Relaxed surfaces of Dy15TlO25 (P1)

Miller indices refer to the conventional cell with roughly a = 9.3 Å, b = 9.2 Å, c = 9.1 Å, alpha = 70.6°, beta = 70.8°, gamma = 109.7°. A slab's termination, or an adsorbate's site, needn't be the most stable one. Unless it was free, the lattice is the bulk crystal's, which may come from another functional.

A (113) slab (60 Dy, 100 O and 4 Tl atoms), relaxed in r2SCAN with the first 76 atoms held:
164
Lattice="15.0942 0 0 -7.5031 13.1437 0 0 0 26.5959" pbc="T T F"
O 0.079 0.335 11.015
O 10.979 6.483 11.014
O 0.382 13.073 10.958
O 1.726 3.047 11.125
O 7.87 6.621 11.113
O 1.828 10.135 11.122
O -0.783 10.712 11.224
O 3.462 0.043 11.295
O -5.513 9.685 11.272
O -2.013 9.936 11.297
Dy 7.827 2.11 11.594
Dy -2.144 5.357 11.637
Dy -3.622 8.536 11.628
Dy -5.881 11.915 11.605
Dy 5.688 12.374 11.625
Tl -1.858 12.632 11.609
Dy 11.314 2.213 11.778
Dy 3.746 2.264 11.785
Dy 0.042 8.722 11.812
Dy 7.543 8.804 11.791
Dy -0.253 2.366 11.958
Dy 1.89 5.217 11.987
Dy 9.414 5.21 11.995
Dy 5.919 5.678 12.018
Dy 3.534 8.947 11.997
Dy 2.146 12.209 11.98
O 3.986 4.445 12.327
O 1.83 7.46 12.332
O 5.5 7.898 12.334
O 5.822 1.546 12.516
O -1.732 7.382 12.501
O 7.254 10.992 12.451
O 7.451 4.106 12.585
O -0.237 4.634 12.561
O 4.133 11.068 12.6
O 13.043 1.161 12.843
O 9.533 1.281 12.847
O 11.412 4.237 12.837
O -1.967 11.959 13.749
O -3.851 8.906 13.814
O -5.477 12.071 13.801
O 7.911 8.687 13.998
O 3.413 2.098 14.054
O 0.104 9.094 14.055
O 0.304 2.236 14.152
O 9.356 5.75 14.162
O 1.751 11.806 14.165
O 2.015 5.3 14.312
O 5.516 5.551 14.336
O 6.746 6.327 14.264
O 3.487 8.802 14.335
Dy 1.647 7.53 14.645
Tl 5.671 8.247 14.648
Dy 7.852 10.868 14.633
Dy 5.385 0.972 14.677
Dy 3.907 4.151 14.668
Dy -1.877 7.988 14.665
Dy -0.023 4.419 14.831
Dy -3.755 10.972 14.818
Dy 3.772 11.022 14.824
Dy 7.571 4.337 14.852
Dy 1.848 0.825 15.034
Dy 9.419 0.832 15.026
Dy 11.063 4.562 15.037
Dy 9.675 7.824 15.02
Dy -0.227 11.124 14.997
Dy 13.447 1.293 15.058
O 11.515 0.06 15.367
O 9.358 3.075 15.371
O 13.028 3.513 15.374
O 5.797 2.997 15.54
O -0.312 6.606 15.491
O 7.291 0.249 15.601
O -3.432 6.683 15.64
O 5.847 10.305 15.555
O 7.477 12.865 15.624
O 13.332 0.601 7.394
O 3.79 4.486 7.832
O 1.971 7.656 7.819
O 5.601 7.657 7.815
O 0.13 4.267 8.091
O 7.651 4.633 8.125
O 3.562 10.903 8.124
O 9.58 0.985 8.23
O 11.148 4.369 8.249
O 1.709 1.336 8.315
O 9.349 7.466 8.281
O 0.287 11.032 8.268
O 13.228 1.442 8.619
Dy 9.212 3.179 8.591
Tl -1.877 3.788 8.573
Dy 3.791 6.606 8.561
Dy 4.005 12.963 8.569
Dy 5.662 3.745 8.697
Dy 0.374 6.47 8.685
Dy 5.336 9.658 8.69
Dy 7.677 0.009 8.818
Dy -0.016 0.073 8.809
Dy 11.233 6.572 8.841
Dy 7.323 6.739 8.849
Dy 2.125 3.453 8.853
Dy 1.915 9.614 8.863
Dy 3.439 0.245 9.083
Dy 9.441 9.526 9.062
Dy -1.513 10.112 9.097
O -3.477 8.845 9.225
O -5.709 11.784 9.221
O -2.073 12.334 9.191
O 7.223 2.18 9.412
O -1.754 5.999 9.497
O 5.897 11.779 9.496
O 4.128 2.281 9.594
O -0.114 8.477 9.592
O 7.352 9.082 9.573
O 1.981 5.634 9.815
O 3.871 8.598 9.837
O 5.507 5.538 9.855
O 9.586 3.317 10.743
O 11.219 0.153 10.766
O 13.104 3.202 10.775
O -2.032 9.926 15.853
O -5.534 10.048 15.893
O -3.675 13.011 15.878
O 5.477 7.608 16.73
O 3.656 4.51 16.822
O 2.045 7.658 16.812
O 7.684 4.714 17.035
O 0.233 4.14 17.067
O 3.411 10.954 17.068
O 1.648 1.33 17.224
O 9.315 7.403 17.177
O 0.337 11.043 17.161
O 13.424 1.243 17.32
O 9.586 0.872 17.388
O 10.891 4.491 17.452
Dy 9.12 3.12 17.588
Dy 4.083 12.979 17.59
Tl -1.942 3.954 17.661
Dy 7.41 0.074 17.774
Dy 5.642 3.582 17.787
Dy 0.282 6.493 17.786
Dy -3.724 6.748 17.788
Dy 7.164 6.803 17.816
Dy 5.402 9.764 17.822
Dy 7.673 12.913 17.818
Dy 1.901 9.484 17.932
Dy 3.568 0.157 18.046
Dy 2.199 3.505 18.014
Dy 9.431 9.625 18.031
Dy -1.651 10.022 18.017
Dy 3.754 6.6 18.051
O 7.273 2.176 18.339
O 12.642 1.922 18.364
O -3.578 8.888 18.36
O -5.623 11.836 18.42
O 5.837 11.864 18.376
O -1.999 12.215 18.377
O 3.988 2.241 18.537
O -1.787 5.916 18.463
O -0.074 8.589 18.501
O 7.384 8.954 18.464
O 5.604 5.593 18.742
O 1.97 5.537 18.83
O 3.744 8.7 18.817

A (11-1) slab (60 Dy, 100 O and 4 Tl atoms), relaxed in r2SCAN with the first 75 atoms held:
164
Lattice="14.9554 0 0 7.3204 13.0675 0 0 0 26.8277" pbc="T T F"
O 15.092 4.556 11.042
O 7.489 3.99 11.118
O 10.703 10.963 11.079
O 9.097 1.308 11.199
O 16.53 7.301 11.198
O 7.616 10.816 11.208
O 10.861 4.365 11.326
O 13.003 7.373 11.338
O 9.344 7.796 11.313
O 13.36 10.22 11.443
Dy 12.972 5.132 11.629
Tl 12.568 12.306 11.555
Dy 15.098 2.265 11.689
Dy 8.997 5.565 11.682
Dy 11.309 8.845 11.666
Dy 5.49 5.068 11.831
Dy 11.113 2.147 11.888
Dy 3.62 2.17 11.872
Dy 14.838 8.609 11.895
Dy 7.3 8.653 11.877
Dy 7.175 2.007 12.109
Dy 16.939 5.25 12.079
Dy 18.298 8.51 12.093
Dy 20.596 11.788 12.104
Dy 9.133 12.231 12.083
Dy 16.586 12.201 12.067
O 13.127 2.994 12.385
O 20.241 9.57 12.429
O 16.583 9.967 12.426
O 18.688 12.979 12.411
O 14.85 0.216 12.629
O 7.043 6.48 12.581
O 3.912 6.388 12.721
O 14.451 12.793 12.68
O 13.029 9.953 12.836
O 1.838 3.076 12.936
O 3.732 0.165 12.976
O 5.346 3.203 12.986
O 12.88 5.662 13.842
O 9.392 5.376 13.892
O 10.952 8.505 13.926
O 7.548 8.882 14.128
O 10.794 2.221 14.164
O 14.9 8.316 14.203
O 7.706 2.074 14.294
O 16.508 5.633 14.284
O 8.985 11.627 14.284
O 18.272 8.691 14.411
O 20.414 11.698 14.424
O 16.756 12.121 14.399
O 13.451 1.478 14.529
Tl 12.659 3.564 14.641
Dy 5.428 9.457 14.714
Dy 11.4 0.103 14.752
Dy 7.553 6.59 14.775
Dy 16.408 9.89 14.768
Dy 12.901 9.394 14.917
Dy 11.031 6.495 14.958
Dy 18.524 6.472 14.974
Dy 7.293 12.934 14.981
Dy 14.711 12.978 14.963
Dy 5.731 3.046 15.19
Dy 9.224 3.488 15.169
Dy 16.676 3.459 15.153
Dy 14.586 6.332 15.194
Dy 9.395 9.575 15.165
Dy 10.754 12.836 15.179
O 5.376 0.827 15.515
O 1.719 1.224 15.512
O 3.823 4.237 15.497
O 5.582 7.32 15.471
O 7.305 4.542 15.715
O 14.454 10.805 15.667
O 14.542 4.05 15.766
O 11.323 10.714 15.807
O 16.696 9.869 7.822
O 20.331 9.925 7.789
O 18.515 12.995 7.875
O 7.595 0.157 8.127
O 6.062 5.832 8.241
O 7.37 12.833 8.198
O 3.459 0.041 8.283
O 9.148 3.015 8.299
O 1.978 3.416 8.303
O 15.09 6.482 8.315
O 18.366 6.585 8.285
O 9.036 9.977 8.332
O 5.558 3.004 8.354
Dy 5.56 0.801 8.57
Dy 3.911 4.474 8.645
Tl 5.06 7.967 8.572
Dy 18.471 10.905 8.631
Dy 1.603 1.207 8.661
Dy 15.095 11.054 8.731
Dy 13.031 0.669 8.776
Dy 9.528 0.915 8.906
Dy 7.409 4.133 8.887
Dy 15.011 4.393 8.886
Dy 16.67 7.944 8.917
Dy 7.067 10.757 8.948
Dy 10.893 10.96 8.884
Dy 10.833 4.129 9.135
Dy 13.258 7.441 9.119
Dy 9.13 7.924 9.107
O 12.795 5.201 9.296
O 9.173 5.672 9.331
O 11.321 8.61 9.283
O 12.968 11.658 9.283
O 14.583 2.228 9.505
O 14.724 8.96 9.627
O 11.508 2.103 9.698
O 5.74 5.611 9.667
O 7.031 8.391 9.67
O 16.715 11.828 9.899
O 20.209 11.946 9.931
O 18.499 8.999 9.953
O 1.979 1.059 10.827
O 5.46 1.311 10.759
O 3.578 4.187 10.855
O 13.136 1.18 15.935
O 9.253 7.406 16.027
O 11.156 4.491 16.068
O 12.751 7.517 16.081
O 20.263 9.979 16.9
O 16.804 9.744 16.963
O 18.408 12.823 16.983
O 7.624 0.2 17.174
O 18.1 6.475 17.201
O 7.419 12.636 17.241
O 9.036 2.912 17.343
O 15.104 6.369 17.376
O 9.016 10.014 17.356
O 5.568 2.884 17.516
O 1.923 3.42 17.52
O 10.691 13.039 17.572
Dy 5.542 0.648 17.711
Dy 1.485 1.182 17.721
Dy 3.873 4.468 17.721
Dy 14.662 4.201 17.941
O 5.774 5.779 17.87
Tl 5.137 7.901 17.935
Dy 14.972 10.942 17.937
Dy 7.414 4.305 17.957
Dy 11.087 10.715 17.972
Dy 13.008 0.706 18.128
Dy 9.603 0.788 18.106
Dy 16.625 7.942 18.103
Dy 6.93 10.637 18.136
Dy 10.896 4.123 18.218
Dy 13.108 7.394 18.236
Dy 9.136 7.758 18.181
Dy 18.461 10.854 18.227
O 9.172 5.531 18.544
O 11.197 8.552 18.547
O 12.963 11.66 18.518
O 14.637 2.11 18.597
O 12.801 5.202 18.615
O 7.132 8.462 18.716
O 14.665 8.84 18.679
O 11.339 2.045 18.758
O 16.667 11.875 18.999
O 18.459 8.744 19.055
O 20.29 11.822 19.076
O 5.573 5.111 19.183

A (3-11) slab (60 Dy, 100 O and 4 Tl atoms), relaxed in r2SCAN with the first 71 atoms held:
164
Lattice="14.9554 0 0 -7.3688 13.0491 0 0 0 27.3077" pbc="T T F"
O 0.312 10.845 11.32
O -1.9 7.839 11.458
Dy 5.666 9.933 11.548
Dy -1.638 3.09 11.636
Dy 2.159 9.639 11.639
Dy -3.893 12.891 11.629
Dy -0.194 6.342 11.652
Dy -1.808 10.104 11.674
Dy 7.433 0 11.834
Dy -7.354 13.046 11.786
Dy 3.744 6.505 11.857
Dy 11.207 6.513 11.884
Dy 9.308 2.991 12.038
Dy 7.729 6.655 12.032
Dy 11.442 0.137 12.084
Dy 1.855 2.967 12.061
Dy 9.172 9.913 12.066
Tl 5.29 3.441 12.304
O 7.173 2.219 12.399
O 9.425 5.212 12.396
O -2.022 5.124 12.499
O 5.758 5.76 12.497
O 4.087 8.663 12.508
O -1.95 12.229 12.522
O 7.219 8.766 12.64
O 3.775 1.796 12.719
O 11.41 2.413 12.663
O 5.794 11.72 12.752
O -0.063 2.108 12.88
O -5.608 12.103 12.898
O 6.125 12.951 13.457
O 0.12 6.635 13.85
O -1.777 9.652 13.888
O 1.75 9.808 13.866
O 3.492 6.317 14.138
O -3.828 6.837 14.119
O 0.38 12.98 14.097
O 10.836 0.005 14.279
O 2.023 3.562 14.26
O 9.52 9.538 14.296
O 9.139 3.107 14.377
O 7.724 6.523 14.41
O 5.511 3.517 14.548
Dy -1.879 5.611 14.638
Dy 7.217 2.02 14.742
Dy 9.57 5.317 14.729
Dy 3.518 8.568 14.719
Dy -1.595 11.817 14.726
Dy 5.604 5.782 14.764
Dy 11.155 2.183 14.947
Dy 0.058 8.724 14.877
Dy 7.476 8.727 14.924
Dy 3.663 2.19 14.974
Dy 0.185 2.332 15.122
Dy -5.605 11.718 15.128
Dy 1.628 5.591 15.156
Dy -3.471 8.864 15.174
Dy 1.897 11.693 15.151
Tl 5.332 12.168 15.394
O 1.881 0.889 15.486
O 7.215 10.946 15.489
O 5.389 0.801 15.589
O 13.169 1.438 15.587
O 11.499 4.341 15.598
O 5.461 7.907 15.612
O -0.326 4.444 15.73
O -1.751 7.398 15.842
O 3.817 10.523 15.809
O -3.503 11.14 15.753
O 1.803 7.781 15.988
O -0.021 10.835 15.97
O 5.688 5.355 7.788
O 9.34 5.371 7.793
O 7.428 2.234 7.855
O 3.629 2.31 8.004
O 11.06 1.94 8.127
O 7.796 8.62 8.1
O 0.177 2.084 8.242
O -5.679 11.788 8.227
O -3.847 8.642 8.274
O 5.659 12.115 8.267
O 2.096 12.159 8.284
O 1.997 5.167 8.379
Dy 5.572 1.287 8.491
Dy 7.545 4.352 8.499
Dy 2.062 0.935 8.583
Dy 13.06 1.284 8.621
Dy 7.362 10.698 8.597
Dy 10.905 4.114 8.698
Dy 5.996 7.353 8.653
Dy 0.096 4.213 8.844
Dy 9.093 1.207 8.908
Dy 4.019 4.423 8.921
Dy 9.405 7.276 8.899
Dy -3.797 10.784 8.893
Dy 3.824 10.999 8.86
Dy 1.934 7.247 9.09
Tl -2.137 7.729 9.128
Dy 0.376 11.04 9.105
O -0.312 6.586 9.216
O 2.037 9.485 9.249
O -1.613 10.098 9.265
O 5.446 9.467 9.416
O -3.336 12.909 9.424
O -1.966 3.516 9.458
O 7.091 0.024 9.606
O 4.006 6.789 9.634
O 11.325 6.067 9.699
O 9.265 3.367 9.849
O 7.48 6.385 9.835
O 5.381 2.821 9.926
O 6.116 4.051 10.276
O 13.138 0.907 10.788
O 1.703 1.081 10.769
O 7.655 10.969 10.758
O 0.333 4.255 10.999
O 3.698 11.169 11.026
O -3.908 10.626 11.054
O 9.478 0.777 11.215
O 3.385 4.37 11.232
O 9.57 7.907 11.18
O 1.701 7.431 11.261
O -1.428 8.627 16.548
O 7.482 2.345 16.921
O 9.17 5.448 16.942
O 5.68 5.306 16.958
O 7.814 8.692 17.122
O 10.912 1.953 17.176
O 3.553 2.542 17.174
O -4.195 8.858 17.292
O 2.127 12.256 17.332
O 1.917 5.181 17.362
O -5.804 11.784 17.534
O 0.24 2.183 17.566
Dy 2.107 0.958 17.695
Dy 7.193 10.695 17.705
O 5.538 12.307 17.709
Dy 5.546 1.314 17.813
Dy 13.011 1.529 17.751
Dy 10.92 4.24 17.895
Dy -0.18 4.498 17.91
Dy 5.826 7.513 17.916
Dy -3.645 10.921 17.919
Dy 9.331 7.284 18.043
Dy 3.704 10.76 17.985
Dy 8.934 1.339 18.107
Dy 4.028 4.626 18.132
Dy 0.198 11.024 18.146
Dy 1.823 7.44 18.153
Dy 7.43 4.454 18.289
O -3.444 13.027 18.436
O 12.919 3.556 18.524
O 1.892 9.645 18.55
O 5.472 9.617 18.514
O 7.16 0.042 18.626
O -0.232 6.619 18.623
O 3.826 6.813 18.588
Tl -2.101 7.838 18.628
O 11.32 6.376 18.712
O -1.757 9.998 18.814
O 5.62 3.143 19.029
O 9.223 3.339 18.977
O 7.512 6.57 18.951
O 5.606 4.43 19.736

A (-131) slab (60 Dy, 100 O and 4 Tl atoms), relaxed in r2SCAN with the first 69 atoms held:
164
Lattice="14.9783 0 0 7.2954 13.0903 0 0 0 27.3912" pbc="T T F"
O 15.06 2.34 11.414
O 13.157 5.346 11.427
O 16.687 5.481 11.427
O 3.51 1.999 11.679
O 11.039 2.599 11.653
O 15.221 8.657 11.704
O 9.487 5.202 11.799
O 18.318 8.774 11.838
O 9.401 12.273 11.804
O 7.737 2.102 11.971
O 16.597 11.823 11.975
O 12.893 12.249 11.974
Tl 12.978 1.568 12.171
Dy 9.621 0.936 12.297
Dy 5.626 1.388 12.298
Dy 3.523 4.26 12.278
Dy 13.302 7.495 12.303
Dy 14.622 10.787 12.28
Dy 14.969 4.382 12.47
Dy 18.639 10.932 12.49
Dy 11.115 10.95 12.452
Dy 7.511 4.345 12.553
Dy 1.634 1.266 12.694
Dy 11.457 4.572 12.71
Dy 9.319 7.351 12.68
Dy 16.811 7.373 12.693
Dy 5.337 7.789 12.684
Dy 7.673 10.917 12.668
O 9.37 9.566 13.025
O 5.682 9.989 13.045
O 11.633 0.039 13.121
O 7.245 6.642 13.11
O 12.809 9.55 13.1
O 5.474 3.558 13.187
O 22.101 12.933 13.209
O 3.799 6.253 13.289
O 11.428 6.787 13.302
O 16.795 3.451 13.534
O 14.875 6.392 13.541
O 13.246 3.466 13.57
O 14.41 1.104 13.821
O 5.761 0.988 14.503
O 9.291 1.122 14.503
O 14.96 11.072 14.49
O 10.939 11.33 14.728
O 7.825 4.298 14.78
O 18.388 10.73 14.754
O 2.091 0.843 14.875
O 10.922 4.415 14.914
O 16.983 7.914 14.88
O 5.498 7.89 15.05
O 7.636 10.834 15.046
O 9.201 7.464 15.051
Tl 12.877 10.299 15.247
Dy 5.906 3.136 15.379
Dy 7.226 6.428 15.356
Dy 9.52 9.668 15.372
Dy 20.504 10.12 15.373
Dy 18.401 12.991 15.354
Dy 7.574 0.023 15.545
Dy 3.719 6.591 15.527
Dy 11.243 6.573 15.566
Dy 7.411 13.076 15.629
Dy 15.255 6.558 15.744
Dy 4.061 0.213 15.786
Dy 1.923 2.992 15.755
Dy 9.415 3.014 15.768
Dy 12.919 3.431 15.759
Dy 16.512 9.997 15.77
O 7.295 6.606 8.383
O 5.571 9.891 8.426
O 9.197 9.793 8.464
O 14.14 10.807 8.634
O 18.407 6.89 8.738
O 0.282 0.011 8.799
O 10.948 6.378 8.811
O 3.511 0.083 8.937
O 16.684 3.158 8.937
O 9.47 3.5 8.942
O 13.057 3.527 8.909
O 15.067 6.517 8.911
O 16.838 9.634 9.016
Tl 5.375 6.069 9.133
Dy 7.348 8.777 9.193
Dy 14.769 2.078 9.253
Dy 16.949 5.348 9.274
Dy 12.988 5.747 9.283
Dy 10.768 8.557 9.35
Dy 20.833 11.831 9.362
Dy 3.645 2.185 9.505
Dy 11.243 2.411 9.47
Dy 14.953 8.649 9.468
Dy 9.22 11.739 9.523
Dy 8.978 5.619 9.564
Dy 18.886 8.956 9.567
Dy 7.839 2.257 9.739
Dy 16.842 11.667 9.726
Dy 12.592 12.199 9.662
O 9.496 0.803 9.875
O 5.83 1.309 9.896
O 12.844 0.87 10.019
O 4.043 4.379 10.02
O 14.615 11.044 10.018
O 12.889 7.967 10.142
O 7.088 4.187 10.186
O 11.23 10.601 10.265
O 18.858 11.231 10.292
O 9.125 7.79 10.488
O 5.693 7.929 10.511
O 7.323 10.748 10.486
O 6.776 5.456 10.82
O 5.402 5.167 16.14
O 16.923 5.169 16.105
O 13.296 5.628 16.135
O 14.804 2.311 16.203
O 11.556 8.772 16.173
O 20.347 12.312 16.23
O 11.402 1.891 16.36
O 4.02 2.435 16.382
O 14.676 8.544 16.352
O 7.478 2.045 16.609
O 16.683 12.182 16.591
O 13.156 12.199 16.651
O 14.332 9.863 16.863
O 7.587 6.749 17.522
O 5.671 9.714 17.543
O 9.168 9.817 17.539
O 18.427 6.99 17.708
O 11.024 6.328 17.758
O 7.762 13.073 17.801
O 9.642 3.563 17.928
O 16.907 9.555 17.925
O 3.5 0.107 17.962
O 1.773 3.054 18.212
O 13.055 3.59 18.216
O 15.279 6.432 18.223
Dy 17.195 5.31 18.304
Dy 13.117 5.833 18.331
Dy 14.75 2.033 18.351
Dy 11.288 2.081 18.536
Dy 11.004 8.638 18.523
Dy 20.75 11.871 18.54
Dy 3.945 2.243 18.551
Tl 5.68 5.732 18.615
Dy 9.049 5.713 18.686
Dy 14.88 8.852 18.7
Dy 19.011 8.931 18.669
Dy 9.297 11.616 18.708
Dy 7.771 2.321 18.775
Dy 7.468 8.75 18.807
Dy 16.797 11.786 18.781
Dy 12.856 12.139 18.807
O 9.483 0.922 19.123
O 13.02 0.888 19.088
O 4.076 4.377 19.101
O 12.998 7.888 19.146
O 5.85 1.25 19.165
O 7.344 4.394 19.304
O 11.269 10.727 19.275
O 14.773 11.013 19.325
O 18.8 11.087 19.285
O 5.635 7.695 19.58
O 9.293 7.709 19.556
O 7.443 10.838 19.568
